Relaxed structures: Pnma SnS(100) on I4/mmm Ca4As2O(101)

4 cells of SnS(100) on 2 of Ca4As2O(101), with [001] along [010]; the film is strained by +2.4% and +1.0% in the plane and −1.1% along its normal. The learned potential PET-MAD placed the film on the substrate, for up to three pairs of terminations. DFT then relaxed up to 6 Å on each side of the interface, with the rest of the substrate held and the rest of the film rigid, and the same atoms of each slab alone.

The interface (24 As, 48 Ca, 12 O, 32 S and 32 Sn atoms), relaxed in r2SCAN+rVV10:
148
Lattice="4.5304 0 0 0 16.0123 0 0 0 60.48" pbc="T T F"
Ca 2.259 7.585 6.934
Ca 4.524 15.591 6.934
O 2.258 0.144 7.057
O 4.524 8.15 7.057
Ca 2.258 2.124 8.133
Ca 4.523 10.13 8.133
As 2.264 5.038 8.613
As 4.529 13.045 8.613
Ca 4.528 6.9 9.023
Ca 2.263 14.907 9.023
As 4.526 1.068 9.741
As 2.26 9.075 9.741
Ca 0.002 3.943 10.588
Ca 2.267 11.949 10.588
Ca 2.265 6.446 11.288
O 0 6.457 11.285
Ca 0 14.453 11.288
O 2.265 14.464 11.285
Ca 2.265 0.927 12.018
Ca 0 8.933 12.018
As 2.265 3.751 12.851
As 0 11.758 12.851
Ca 0 5.768 13.446
Ca 2.265 13.774 13.446
As 2.265 7.785 14.041
As 0 15.791 14.041
Ca 0 2.603 14.874
Ca 2.265 10.609 14.874
O 0 5.127 15.618
Ca 2.265 5.127 15.618
Ca 0 13.133 15.618
O 2.265 13.133 15.618
Ca 0 7.651 16.363
Ca 2.265 15.657 16.363
As 2.265 2.47 17.196
As 0 10.476 17.196
Ca 0 4.486 17.791
Ca 2.265 12.492 17.791
As 2.265 6.503 18.386
As 0 14.509 18.386
Ca 0 1.321 19.219
Ca 2.265 9.327 19.219
O 0 3.845 19.963
Ca 2.265 3.845 19.963
Ca 0 11.851 19.963
O 2.265 11.851 19.963
Ca 0 6.369 20.708
Ca 2.265 14.376 20.708
As 2.265 1.188 21.541
As 0 9.194 21.541
Ca 0 3.204 22.136
Ca 2.265 11.211 22.136
As 2.265 5.221 22.731
As 0 13.227 22.731
Ca 0 0.039 23.564
Ca 2.265 8.046 23.564
O 0 2.563 24.309
Ca 2.265 2.563 24.309
Ca 0 10.57 24.309
O 2.265 10.57 24.309
Ca 0 5.088 25.053
Ca 2.265 13.094 25.053
As 0 7.912 25.887
As 2.265 15.918 25.887
Ca 0 1.923 26.481
Ca 2.265 9.929 26.481
As 2.264 3.971 27.036
As 0.004 11.968 27.042
Ca 2.224 6.838 27.941
Ca 0.049 14.832 27.926
Ca 2.309 1.246 28.624
O 0.051 1.284 28.675
O 2.219 9.276 28.71
Ca 4.489 9.272 28.658
Ca 4.504 3.869 29.189
Ca 2.305 11.867 29.228
As 4.356 6.702 30.24
As 2.445 14.709 30.206
Ca 0.078 0.875 31
Ca 2.178 8.834 31.016
As 2.37 2.816 31.062
As 4.492 10.859 31.119
Ca 0.305 13.583 31.809
Ca 1.871 5.452 31.857
Sn 3.299 10.754 33.616
Sn 2.74 2.578 33.744
S 0.062 0.582 33.856
S 0.224 4.84 34.198
Sn 3.243 6.984 34.188
Sn 2.702 14.765 34.177
S 0.432 8.817 34.405
S 0.083 12.828 34.475
S 2.513 6.798 36.634
S 2.472 10.835 36.742
S 2.438 14.839 36.724
S 2.472 2.799 36.838
Sn 0.764 4.768 36.835
Sn 0.831 8.879 37.022
Sn 0.78 12.725 37.098
Sn 0.878 0.889 37.285
Sn 3.952 2.809 39.576
Sn 3.952 6.812 39.576
Sn 3.952 10.815 39.576
Sn 3.952 14.818 39.576
S 2.243 0.8 39.926
S 2.243 4.803 39.926
S 2.243 8.806 39.926
S 2.243 12.809 39.926
S 4.508 2.802 42.155
S 4.508 6.805 42.155
S 4.508 10.808 42.155
S 4.508 14.811 42.155
Sn 1.684 0.805 42.506
Sn 1.684 4.809 42.506
Sn 1.684 8.812 42.506
Sn 1.684 12.815 42.506
Sn 2.884 2.815 45.098
Sn 2.884 6.818 45.098
Sn 2.884 10.821 45.098
Sn 2.884 14.824 45.098
S 0.06 0.819 45.447
S 0.06 4.822 45.447
S 0.06 8.825 45.447
S 0.06 12.828 45.447
S 2.326 2.82 47.674
S 2.326 6.824 47.674
S 2.326 10.827 47.674
S 2.326 14.83 47.674
Sn 0.62 0.81 48.024
Sn 0.62 4.813 48.024
Sn 0.62 8.816 48.024
Sn 0.62 12.819 48.024
Sn 4.006 2.816 50.659
Sn 4.006 6.819 50.659
Sn 4.006 10.822 50.659
Sn 4.006 14.825 50.659
S 2.289 0.816 51.003
S 2.289 4.819 51.003
S 2.289 8.822 51.003
S 2.289 12.825 51.003
S 0.036 2.817 53.198
S 0.036 6.82 53.198
S 0.036 10.823 53.198
S 0.036 14.826 53.198
Sn 1.758 0.816 53.553
Sn 1.758 4.819 53.553
Sn 1.758 8.822 53.553
Sn 1.758 12.825 53.553

The strained slab of Pnma SnS(100) alone (32 S and 32 Sn atoms), relaxed in r2SCAN+rVV10:
64
Lattice="4.5304 0 0 0 16.0123 0 0 0 33.6" pbc="T T F"
Sn 2.855 2.792 7.062
Sn 2.856 6.796 7.062
Sn 2.856 10.798 7.062
Sn 2.855 14.801 7.062
S 0.04 0.79 7.409
S 0.039 4.794 7.409
S 0.041 8.797 7.41
S 0.04 12.8 7.41
S 2.315 2.793 9.598
S 2.316 6.797 9.599
S 2.316 10.8 9.598
S 2.315 14.803 9.599
Sn 0.6 0.792 9.955
Sn 0.6 4.795 9.955
Sn 0.601 8.799 9.956
Sn 0.601 12.801 9.956
Sn 3.969 2.798 12.577
Sn 3.969 6.801 12.577
Sn 3.969 10.804 12.577
Sn 3.969 14.807 12.577
S 2.26 0.789 12.926
S 2.26 4.792 12.926
S 2.26 8.795 12.926
S 2.26 12.798 12.926
S 4.526 2.791 15.156
S 4.526 6.794 15.156
S 4.526 10.797 15.156
S 4.526 14.8 15.156
Sn 1.701 0.794 15.507
Sn 1.701 4.797 15.507
Sn 1.701 8.8 15.507
Sn 1.701 12.804 15.507
Sn 2.901 2.804 18.098
Sn 2.901 6.807 18.098
Sn 2.901 10.81 18.098
Sn 2.901 14.813 18.098
S 0.077 0.808 18.447
S 0.077 4.811 18.447
S 0.077 8.814 18.447
S 0.077 12.817 18.447
S 2.343 2.809 20.675
S 2.343 6.812 20.675
S 2.343 10.816 20.675
S 2.343 14.819 20.675
Sn 0.637 0.799 21.025
Sn 0.637 4.802 21.025
Sn 0.637 8.805 21.025
Sn 0.637 12.808 21.025
Sn 4.023 2.805 23.66
Sn 4.023 6.808 23.66
Sn 4.023 10.811 23.66
Sn 4.023 14.814 23.66
S 2.306 0.804 24.003
S 2.306 4.808 24.003
S 2.306 8.811 24.003
S 2.306 12.814 24.003
S 0.053 2.806 26.199
S 0.053 6.809 26.199
S 0.053 10.812 26.199
S 0.053 14.815 26.199
Sn 1.776 0.805 26.554
Sn 1.776 4.808 26.554
Sn 1.776 8.811 26.554
Sn 1.776 12.814 26.554

The interface (24 As, 48 Ca, 12 O, 32 S and 32 Sn atoms), relaxed in r2SCAN+rVV10:
148
Lattice="4.5304 0 0 0 16.0123 0 0 0 60.48" pbc="T T F"
Ca 2.25 2.247 6.937
Ca 4.516 10.253 6.937
As 2.267 4.89 7.488
As 0.002 12.896 7.488
Ca 0 6.726 7.608
Ca 2.266 14.732 7.608
As 4.519 0.967 8.279
As 2.254 8.973 8.279
Ca 4.529 3.835 9.36
Ca 2.264 11.842 9.36
O 4.529 6.451 9.923
O 2.264 14.457 9.923
Ca 2.265 6.386 9.952
Ca 0 14.392 9.952
Ca 2.266 0.828 10.665
Ca 0.001 8.834 10.665
As 2.265 3.701 11.58
As 4.53 11.707 11.58
Ca 0 5.768 12.116
Ca 2.265 13.774 12.116
As 2.265 7.785 12.711
As 0 15.791 12.711
Ca 0 2.603 13.544
Ca 2.265 10.609 13.544
O 0 5.127 14.288
Ca 2.265 5.127 14.288
Ca 0 13.133 14.288
O 2.265 13.133 14.288
Ca 0 7.651 15.033
Ca 2.265 15.657 15.033
As 2.265 2.47 15.866
As 0 10.476 15.866
Ca 0 4.486 16.461
Ca 2.265 12.492 16.461
As 2.265 6.503 17.056
As 0 14.509 17.056
Ca 0 1.321 17.889
Ca 2.265 9.327 17.889
O 0 3.845 18.634
Ca 2.265 3.845 18.634
Ca 0 11.851 18.634
O 2.265 11.851 18.634
Ca 0 6.369 19.378
Ca 2.265 14.376 19.378
As 2.265 1.188 20.211
As 0 9.194 20.211
Ca 0 3.204 20.806
Ca 2.265 11.211 20.806
As 2.265 5.221 21.401
As 0 13.227 21.401
Ca 0 0.039 22.234
Ca 2.265 8.046 22.234
O 0 2.563 22.979
Ca 2.265 2.563 22.979
Ca 0 10.57 22.979
O 2.265 10.57 22.979
Ca 0 5.088 23.723
Ca 2.265 13.094 23.723
As 0 7.912 24.557
As 2.265 15.918 24.557
Ca 0 1.923 25.152
Ca 2.265 9.929 25.152
As 2.265 3.939 25.746
As 0 11.945 25.746
Ca 2.265 6.764 26.58
Ca 0 14.77 26.58
O 0.026 1.272 27.315
Ca 2.292 1.257 27.323
O 2.246 9.228 27.334
Ca 4.51 9.26 27.334
Ca 0.017 3.774 28.014
Ca 2.266 11.773 28.022
As 2.323 14.625 28.828
As 4.509 6.63 28.919
Ca 0.081 0.797 29.566
Ca 2.197 8.752 29.585
As 2.323 2.689 30.001
As 4.478 10.673 29.997
Ca 2.273 5.525 30.548
Ca 0.059 13.579 30.504
O 0.114 15.582 31.446
Ca 2.41 0.129 31.639
O 2.21 7.534 31.673
Ca 4.389 8.286 31.786
Sn 1.377 2.877 33.833
Sn 1.672 6.907 33.872
Sn 1.525 10.82 34.012
S 3.212 4.836 34.108
Sn 1.167 14.713 34.247
S 3.019 0.788 34.354
S 3.297 8.874 34.416
S 3.177 12.838 34.37
S 0.875 2.846 36.475
S 0.959 10.836 36.588
S 0.985 6.805 36.668
S 0.815 14.842 36.744
Sn 3.754 4.881 36.813
Sn 3.653 0.926 36.925
Sn 3.869 8.769 37.037
Sn 3.697 12.747 36.977
Sn 2.474 2.824 39.533
Sn 2.474 6.827 39.533
Sn 2.474 10.83 39.533
Sn 2.474 14.833 39.533
S 0.766 0.816 39.882
S 0.766 4.819 39.882
S 0.766 8.822 39.882
S 0.766 12.825 39.882
S 3.031 2.817 42.112
S 3.031 6.82 42.112
S 3.031 10.823 42.112
S 3.031 14.826 42.112
Sn 0.207 0.821 42.462
Sn 0.207 4.824 42.462
Sn 0.207 8.827 42.462
Sn 0.207 12.83 42.462
Sn 1.407 2.83 45.054
Sn 1.407 6.833 45.054
Sn 1.407 10.836 45.054
Sn 1.407 14.839 45.054
S 3.113 0.834 45.403
S 3.113 4.837 45.403
S 3.113 8.84 45.403
S 3.113 12.843 45.403
S 0.849 2.836 47.631
S 0.849 6.839 47.631
S 0.849 10.842 47.631
S 0.849 14.845 47.631
Sn 3.673 0.825 47.981
Sn 3.673 4.828 47.981
Sn 3.673 8.832 47.981
Sn 3.673 12.834 47.981
Sn 2.529 2.831 50.616
Sn 2.529 6.834 50.616
Sn 2.529 10.837 50.616
Sn 2.529 14.84 50.616
S 0.812 0.831 50.959
S 0.812 4.834 50.959
S 0.812 8.837 50.959
S 0.812 12.84 50.959
S 3.089 2.832 53.155
S 3.089 6.835 53.155
S 3.089 10.838 53.155
S 3.089 14.841 53.155
Sn 0.281 0.831 53.51
Sn 0.281 4.834 53.51
Sn 0.281 8.837 53.51
Sn 0.281 12.84 53.51
